Relaxed surfaces of Zr5Ge3 (P63/mcm)

Miller indices refer to the conventional cell with roughly a = 8.1 Å, c = 5.6 Å. A slab's termination, or an adsorbate's site, needn't be the most stable one. Unless it was free, the lattice is the bulk crystal's, which may come from another functional.

A (10-10) slab (12 Ge and 20 Zr atoms), relaxed in r2SCAN with the first 16 atoms held:
32
Lattice="5.6174 0 0 0 8.0809 0 0 0 27.2161" pbc="T T F"
Zr 1.404 1.156 6.453
Zr 4.213 6.925 6.453
Ge 4.213 1.556 6.789
Ge 1.404 6.525 6.789
Zr 0 4.04 6.886
Zr 2.809 4.04 6.886
Ge 1.404 2.498 8.833
Ge 4.213 5.583 8.833
Zr 0 0 9.082
Zr 2.809 0 9.082
Zr 4.213 3.012 9.687
Zr 1.404 5.068 9.687
Ge 4.213 0.909 11.468
Zr 1.404 1.985 11.468
Zr 4.213 6.096 11.468
Ge 1.404 7.172 11.468
Zr 4.213 3.021 13.228
Zr 1.404 5.06 13.228
Zr 0 0 13.802
Zr 2.809 0 13.802
Ge 1.404 2.47 14.177
Ge 4.213 5.611 14.177
Ge 4.213 1.558 15.762
Ge 1.404 6.523 15.762
Zr 0 4.04 16.118
Zr 2.809 4.04 16.118
Zr 1.404 1.025 16.723
Zr 4.213 7.056 16.723
Zr 4.213 2.168 18.384
Zr 1.404 5.913 18.384
Ge 1.404 3.126 18.453
Ge 4.213 4.954 18.453

A (10-10) slab (12 Ge and 20 Zr atoms), relaxed in r2SCAN with the first 16 atoms held:
32
Lattice="5.6174 0 0 0 8.0809 0 0 0 27.2161" pbc="T T F"
Zr 4.213 2.17 6.325
Ge 1.404 3.124 6.255
Ge 4.213 4.957 6.255
Zr 1.404 5.911 6.325
Zr 1.404 1.026 7.988
Zr 4.213 7.055 7.988
Zr 0 4.04 8.59
Zr 2.809 4.04 8.59
Ge 4.213 1.556 8.946
Ge 1.404 6.525 8.946
Ge 1.404 2.475 10.537
Ge 4.213 5.606 10.537
Zr 0 0 10.916
Zr 2.809 0 10.916
Zr 4.213 3.012 11.468
Zr 1.404 5.068 11.468
Zr 1.404 1.988 13.228
Zr 4.213 6.093 13.228
Ge 4.213 0.896 13.254
Ge 1.404 7.185 13.254
Zr 4.213 2.943 15.08
Zr 1.404 5.138 15.08
Zr 0 0 15.643
Zr 2.809 0 15.643
Ge 1.404 2.518 15.867
Ge 4.213 5.563 15.867
Zr 0 4.04 17.838
Zr 2.809 4.04 17.838
Ge 4.213 1.557 17.956
Ge 1.404 6.524 17.956
Zr 1.404 1.159 18.249
Zr 4.213 6.922 18.249

A (10-10) slab with H added as an adsorbate (24 Ge, 1 H and 40 Zr atoms), relaxed in r2SCAN with the first 32 atoms held:
65
Lattice="5.6174 8.0809 0 -5.6174 8.0809 0 0 0 27.2161" pbc="T T F"
Zr -1.404 2.17 6.325
Ge 1.404 3.124 6.255
Ge -1.404 4.957 6.255
Zr 1.404 5.911 6.325
Zr -1.404 10.251 6.325
Ge 1.404 11.205 6.255
Ge -1.404 13.038 6.255
Zr 1.404 13.992 6.325
Zr -1.404 7.055 7.988
Zr 4.213 7.055 7.988
Zr -4.213 9.107 7.988
Zr 1.404 9.107 7.988
Zr -2.809 4.04 8.59
Zr 0 4.04 8.59
Zr 2.809 4.04 8.59
Zr 0 12.121 8.59
Ge -4.213 6.525 8.946
Ge 1.404 6.525 8.946
Ge -1.404 9.637 8.946
Ge 4.213 9.637 8.946
Ge 1.404 2.475 10.537
Ge -1.404 5.606 10.537
Ge 1.404 10.556 10.537
Ge -1.404 13.687 10.537
Zr 0 0 10.916
Zr -2.809 8.081 10.916
Zr 0 8.081 10.916
Zr 2.809 8.081 10.916
Zr -1.404 3.012 11.468
Zr 1.404 5.068 11.468
Zr -1.404 11.093 11.468
Zr 1.404 13.149 11.468
Zr -1.404 6.099 13.233
Zr 4.213 6.098 13.231
Zr -4.213 10.061 13.228
Zr 1.404 10.061 13.228
Ge -4.21 7.183 13.253
Ge 1.401 7.183 13.253
Ge -1.404 8.976 13.253
Ge 4.213 8.978 13.257
Zr -1.404 2.93 15.107
Zr 1.404 5.118 15.065
Zr -1.404 11.008 15.095
Zr 1.405 13.199 15.065
Zr -2.809 8.078 15.637
Zr 0 8.078 15.637
Zr 2.806 8.068 15.637
Zr 0.003 16.149 15.637
Ge 1.41 2.507 15.871
Ge -1.404 5.56 15.878
Ge 1.399 10.588 15.871
Ge -1.404 13.637 15.872
Zr -2.8 12.103 17.828
Zr -0.009 12.103 17.828
Zr -2.795 4.032 17.854
Zr -0.014 4.032 17.854
Ge -4.217 6.52 17.854
Ge 1.408 6.52 17.854
Ge 4.213 9.62 17.954
Ge -1.404 9.633 18.068
Zr -4.197 9.222 18.237
Zr 1.388 9.222 18.237
Zr -1.404 6.889 18.302
Zr 4.213 6.902 18.28
H -1.404 5.003 19.178

A (10-10) slab with H added as an adsorbate (24 Ge, 1 H and 40 Zr atoms), relaxed in r2SCAN with the first 32 atoms held:
65
Lattice="5.6174 8.0809 0 -5.6174 8.0809 0 0 0 27.2161" pbc="T T F"
Zr -1.404 6.925 6.453
Zr 4.213 6.925 6.453
Zr -4.213 9.237 6.453
Zr 1.404 9.237 6.453
Ge -4.213 6.525 6.789
Ge 1.404 6.525 6.789
Ge -1.404 9.637 6.789
Ge 4.213 9.637 6.789
Zr -2.809 4.04 6.886
Zr 0 4.04 6.886
Zr 2.809 4.04 6.886
Zr 0 12.121 6.886
Ge 1.404 2.498 8.833
Ge -1.404 5.583 8.833
Ge 1.404 10.579 8.833
Ge -1.404 13.664 8.833
Zr 0 0 9.082
Zr -2.809 8.081 9.082
Zr 0 8.081 9.082
Zr 2.809 8.081 9.082
Zr -1.404 3.012 9.687
Zr 1.404 5.068 9.687
Zr -1.404 11.093 9.687
Zr 1.404 13.149 9.687
Zr -1.404 6.096 11.468
Zr 4.213 6.096 11.468
Ge -4.213 7.172 11.468
Ge 1.404 7.172 11.468
Ge -1.404 8.99 11.468
Ge 4.213 8.99 11.468
Zr -4.213 10.065 11.468
Zr 1.404 10.065 11.468
Zr -1.4 3.027 13.221
Zr 1.412 5.057 13.232
Zr -1.403 11.097 13.239
Zr 1.4 13.127 13.209
Zr 0 0.012 13.791
Zr -2.804 8.079 13.81
Zr -0.002 8.079 13.81
Zr 2.806 8.081 13.801
Ge 1.413 2.463 14.184
Ge -1.402 5.613 14.179
Ge 1.408 10.548 14.181
Ge -1.399 13.694 14.176
Ge -4.244 6.49 15.688
Ge 4.212 9.653 15.739
Ge 1.401 6.521 15.759
Ge -1.391 9.636 15.786
Zr -2.803 4.047 16.109
Zr 0.007 4.034 16.111
Zr -2.805 12.122 16.12
Zr -0.002 12.12 16.127
Zr -1.433 7.036 16.73
Zr 4.22 7.086 16.697
Zr -4.21 9.058 16.728
Zr 1.409 9.102 16.724
H -3.009 7.755 17.996
Zr 1.38 14.01 18.337
Zr -1.39 2.142 18.37
Zr 1.412 5.867 18.377
Zr -1.342 10.432 18.41
Ge 1.395 3.098 18.45
Ge -1.398 4.911 18.45
Ge 1.457 11.209 18.456
Ge -1.406 13.14 18.459
